Relaxed structures: Fd-3m ZnRh2O4(111) on Pmn21 Cu2HgSiS4(110)

2 cells of ZnRh2O4(111) on 1 of Cu2HgSiS4(110), with [1-10] along [001]; the film is strained by +3.9% and −4.6% in the plane and +0.5% along its normal. The learned potential PET-MAD placed the film on the substrate, for up to three pairs of terminations. DFT then relaxed up to 6 Å on each side of the interface, with the rest of the substrate held and the rest of the film rigid, and the same atoms of each slab alone.

The interface (20 Cu, 10 Hg, 80 O, 40 Rh, 40 S, 10 Si and 20 Zn atoms), relaxed in r2SCAN+rVV10:
220
Lattice="6.249 0 0 0 9.9333 0 0 0 64" pbc="T T F"
S 2.653 6.354 7.579
Hg 0.293 6.778 8.095
S 5.318 8.932 8.075
Cu 3.236 8.271 8.571
S 2.356 3.084 8.691
Si 3.094 4.982 9.173
S 5.25 4.908 9.271
Cu 0.268 3.074 9.371
S 2.049 9.687 9.778
Si 6.173 9.505 9.944
S 5.309 1.482 10.317
Cu 3.021 1.746 10.387
S 2.293 5.674 11.069
Cu 0.012 5.895 11.087
Hg 3.151 8.056 11.526
S 5.701 8.095 11.507
Hg 0.061 2.349 12.538
S 2.575 2.302 12.547
Cu 3.132 4.486 12.842
S 5.402 4.717 12.911
Cu 0.008 8.818 13.591
S 2.277 8.924 13.807
Si 3.1 0.942 14.116
S 5.23 0.814 14.267
S 2.106 5.47 14.634
Si 6.225 5.343 14.784
S 5.402 7.294 15.093
Cu 3.132 7.399 15.31
S 2.277 1.568 15.99
Cu 0.008 1.798 16.058
Hg 3.166 3.953 16.426
S 5.702 3.997 16.373
Hg 0.042 8.116 17.374
S 2.578 8.071 17.427
Cu 3.132 0.337 17.741
S 5.402 0.568 17.81
Cu 0.008 4.669 18.49
S 2.277 4.775 18.706
Si 3.1 6.726 19.015
S 5.23 6.598 19.166
S 2.106 1.321 19.533
Si 6.225 1.194 19.683
S 5.402 3.145 19.992
Cu 3.132 3.25 20.208
S 2.277 7.352 20.889
Cu 0.008 7.583 20.957
Hg 3.166 9.737 21.325
S 5.702 9.782 21.272
S 2.578 3.922 22.326
Hg 0.042 3.967 22.273
Cu 3.132 6.121 22.64
S 5.402 6.352 22.708
Cu 0.008 0.52 23.389
S 2.277 0.626 23.605
Si 3.1 2.577 23.914
S 5.23 2.449 24.065
S 2.106 7.106 24.431
Si 6.225 6.978 24.582
S 5.402 8.929 24.891
Cu 3.132 9.034 25.107
S 2.277 3.203 25.788
Cu 0.008 3.434 25.856
Hg 3.145 5.585 26.219
S 5.681 5.663 26.188
S 2.739 9.617 27.309
S 5.465 2.029 27.444
Hg 0.06 9.368 27.367
Cu 3.157 1.948 27.556
Cu 6.081 6.738 28.247
S 2.096 6.338 28.449
Si 2.897 8.246 28.96
Si 6.162 2.842 29.284
S 2.073 2.902 29.359
S 5.365 4.842 29.514
Cu 3.164 4.835 29.813
S 4.878 7.873 29.794
S 1.704 8.939 30.526
S 5.244 1.665 30.727
Cu 5.641 9.433 31.212
Hg 2.407 1.385 31.375
Rh 5.011 6.132 31.372
Zn 2.254 7.895 32.576
Zn 5.419 2.918 32.673
O 0.527 7.089 32.938
O 3.995 7.097 32.924
O 5.346 4.808 32.99
O 0.898 2.168 33.143
O 3.679 2.173 33.186
O 2.241 4.71 33.165
O 5.439 9.659 33.177
O 2.308 9.704 33.273
Rh 0.679 5.508 34.139
Rh 3.8 5.493 34.169
Rh 5.408 7.929 34.169
Rh 0.744 0.522 34.253
Rh 3.849 0.513 34.268
Rh 2.265 3.029 34.261
O 2.237 6.214 35.302
O 5.361 6.224 35.285
O 2.3 1.278 35.365
O 5.422 1.264 35.362
O 0.818 3.925 35.436
O 0.538 8.789 35.44
O 4.016 8.776 35.445
O 3.696 3.922 35.452
Zn 5.39 3.089 36.07
Zn 2.274 8.033 36.056
Rh 2.257 4.697 36.668
Rh 5.398 9.641 36.673
Zn 2.267 1.321 37.32
Zn 5.389 6.295 37.26
O 0.549 0.524 37.925
O 3.982 0.53 37.926
O 0.858 5.497 37.926
O 3.673 5.491 37.925
O 5.393 3.103 38.047
O 2.271 3.156 38.008
O 2.268 8.069 38.047
O 5.395 8.123 38.008
Rh 5.393 1.384 39.137
Rh 0.704 3.868 39.14
Rh 3.828 3.868 39.138
Rh 2.268 6.351 39.137
Rh 0.704 8.835 39.138
Rh 3.828 8.834 39.14
O 2.266 4.635 40.231
O 5.39 9.601 40.231
O 5.387 4.581 40.272
O 2.263 9.548 40.272
O 0.552 2.237 40.354
O 3.986 2.245 40.35
O 0.861 7.212 40.35
O 3.677 7.204 40.354
Zn 2.271 1.438 40.992
Zn 5.395 6.404 40.992
Rh 5.391 3.04 41.607
Rh 2.266 8.006 41.607
Zn 2.266 4.645 42.219
Zn 5.391 9.612 42.219
O 5.395 1.501 42.944
O 0.549 3.836 42.861
O 3.982 3.841 42.862
O 2.271 6.468 42.944
O 0.858 8.808 42.862
O 3.673 8.802 42.861
O 2.268 1.447 42.983
O 5.393 6.414 42.983
Rh 0.704 2.213 44.074
Rh 3.828 2.212 44.076
Rh 5.393 4.695 44.073
Rh 0.704 7.179 44.076
Rh 3.828 7.179 44.074
Rh 2.268 9.662 44.073
O 2.263 2.925 45.208
O 5.39 2.979 45.167
O 2.266 7.946 45.167
O 5.387 7.892 45.208
O 0.861 0.59 45.286
O 3.677 0.582 45.29
O 0.552 5.548 45.29
O 3.986 5.556 45.286
Zn 2.271 4.749 45.928
Zn 5.395 9.716 45.928
Rh 2.266 1.384 46.543
Rh 5.391 6.351 46.543
Zn 5.391 2.99 47.155
Zn 2.266 7.956 47.155
O 0.858 2.186 47.798
O 3.673 2.18 47.797
O 0.549 7.147 47.797
O 3.982 7.152 47.798
O 2.268 4.758 47.919
O 5.395 4.812 47.88
O 5.393 9.725 47.919
O 2.271 9.779 47.88
Rh 0.704 0.556 49.012
Rh 3.828 0.557 49.01
Rh 2.268 3.039 49.009
Rh 0.704 5.524 49.01
Rh 3.828 5.523 49.012
Rh 5.393 8.006 49.009
O 2.266 1.323 50.103
O 5.387 1.27 50.144
O 2.263 6.237 50.144
O 5.39 6.29 50.103
O 0.861 3.901 50.222
O 3.677 3.893 50.226
O 0.552 8.86 50.226
O 3.986 8.867 50.222
Zn 5.395 3.093 50.864
Zn 2.271 8.06 50.864
Rh 2.269 4.711 51.483
Rh 5.394 9.686 51.48
Zn 2.272 1.368 52.071
Zn 5.396 6.323 52.081
O 0.555 0.564 52.717
O 3.987 0.565 52.717
O 0.887 5.568 52.719
O 3.655 5.569 52.718
O 2.27 3.175 52.823
O 5.394 3.174 52.812
O 2.271 8.149 52.828
O 5.394 8.16 52.838
Rh 0.699 3.924 53.946
Rh 3.838 3.924 53.944
Rh 0.699 8.905 53.945
Rh 3.839 8.906 53.947
Rh 5.395 1.462 53.964
Rh 2.271 6.416 53.951
O 2.27 4.707 54.949
O 5.393 4.687 54.946
O 5.396 9.674 54.968
O 0.553 2.308 55.087
O 3.983 2.306 55.081
O 2.269 9.617 55.074
Zn 2.268 1.653 55.202
O 0.878 7.302 55.205
O 3.664 7.304 55.203
Zn 5.395 6.481 55.298
Rh 2.268 8.16 56.431

The strained slab of Fd-3m ZnRh2O4(111) alone (80 O, 40 Rh and 20 Zn atoms), relaxed in r2SCAN+rVV10:
140
Lattice="6.249 0 0 0 9.9333 0 0 0 38.4" pbc="T T F"
Rh 5.392 6.225 6.843
Zn 2.267 7.886 8.012
Zn 5.392 2.833 8.12
O 0.545 7.101 8.089
O 3.99 7.101 8.089
O 0.846 2.164 8.248
O 3.688 2.164 8.247
O 5.392 4.781 8.205
O 2.268 4.728 8.296
O 5.392 9.682 8.309
O 2.267 9.69 8.366
Rh 0.713 0.524 9.331
Rh 3.822 0.524 9.331
Rh 2.268 3.007 9.314
Rh 0.716 5.486 9.334
Rh 3.819 5.486 9.334
Rh 5.392 7.975 9.323
O 5.392 1.282 10.445
O 2.267 6.23 10.44
O 5.392 6.235 10.44
O 2.267 1.283 10.457
O 0.853 3.885 10.56
O 3.682 3.885 10.559
O 0.539 8.815 10.558
O 3.997 8.815 10.558
Zn 5.392 3.091 11.216
Zn 2.268 8.061 11.209
Rh 2.268 4.696 11.801
Rh 5.393 9.67 11.795
Zn 2.269 1.345 12.408
Zn 5.393 6.313 12.4
O 0.552 0.544 13.052
O 3.986 0.55 13.054
O 2.274 3.176 13.136
O 0.861 5.516 13.054
O 3.677 5.511 13.052
O 5.399 8.143 13.136
O 5.396 3.123 13.174
O 2.272 8.089 13.174
Rh 5.396 1.403 14.265
Rh 0.707 3.887 14.268
Rh 3.832 3.888 14.265
Rh 2.272 6.37 14.265
Rh 0.707 8.855 14.265
Rh 3.831 8.854 14.268
O 5.39 4.601 15.399
O 2.269 4.654 15.358
O 2.266 9.567 15.399
O 5.394 9.621 15.358
O 0.555 2.257 15.481
O 3.989 2.265 15.477
O 0.865 7.231 15.477
O 3.68 7.224 15.481
Zn 2.274 1.458 16.12
Zn 5.399 6.424 16.12
Rh 5.394 3.059 16.734
Rh 2.27 8.026 16.734
Zn 2.269 4.665 17.346
Zn 5.394 9.632 17.346
O 0.552 3.855 17.988
O 3.986 3.861 17.99
O 0.861 8.828 17.99
O 3.677 8.822 17.988
O 2.272 1.467 18.11
O 5.399 1.52 18.072
O 5.396 6.434 18.11
O 2.274 6.487 18.072
Rh 0.707 2.232 19.201
Rh 3.831 2.232 19.204
Rh 5.396 4.715 19.201
Rh 0.707 7.198 19.204
Rh 3.832 7.199 19.201
Rh 2.272 9.681 19.201
O 2.266 2.945 20.335
O 5.394 2.999 20.294
O 5.39 7.912 20.335
O 2.269 7.965 20.294
O 0.865 0.609 20.413
O 3.68 0.602 20.417
O 0.555 5.568 20.417
O 3.989 5.576 20.413
Zn 2.274 4.769 21.056
Zn 5.399 9.735 21.056
Rh 2.27 1.404 21.67
Rh 5.394 6.37 21.67
Zn 5.394 3.009 22.282
Zn 2.269 7.976 22.282
O 0.861 2.205 22.926
O 3.677 2.2 22.924
O 0.552 7.166 22.924
O 3.986 7.172 22.926
O 2.272 4.778 23.046
O 5.399 4.832 23.008
O 5.396 9.745 23.046
O 2.274 9.798 23.008
Rh 0.707 0.576 24.14
Rh 3.832 0.577 24.137
Rh 2.272 3.059 24.137
Rh 0.707 5.543 24.137
Rh 3.831 5.543 24.14
Rh 5.396 8.026 24.137
O 2.269 1.343 25.23
O 5.394 6.31 25.23
O 5.39 1.29 25.271
O 0.865 3.92 25.349
O 2.266 6.256 25.271
O 3.989 8.887 25.349
O 3.68 3.913 25.353
O 0.555 8.879 25.353
Zn 5.399 3.113 25.992
Zn 2.274 8.08 25.992
Rh 2.273 4.731 26.611
Rh 5.397 9.705 26.607
Zn 2.275 1.387 27.198
Zn 5.399 6.343 27.208
O 0.558 0.584 27.844
O 3.99 0.585 27.844
O 0.89 5.588 27.847
O 3.658 5.589 27.846
O 2.273 3.194 27.95
O 5.398 3.194 27.939
O 2.274 8.169 27.955
O 5.397 8.179 27.965
Rh 5.399 1.482 29.091
Rh 0.702 3.943 29.074
Rh 3.841 3.944 29.072
Rh 2.275 6.436 29.079
Rh 0.702 8.924 29.072
Rh 3.843 8.926 29.074
O 2.273 4.727 30.076
O 5.396 4.706 30.073
O 5.399 9.694 30.095
O 0.556 2.328 30.214
O 3.986 2.326 30.208
O 2.272 9.637 30.201
Zn 2.271 1.673 30.329
O 0.882 7.322 30.332
O 3.667 7.323 30.33
Zn 5.398 6.501 30.425
Rh 2.272 8.18 31.559
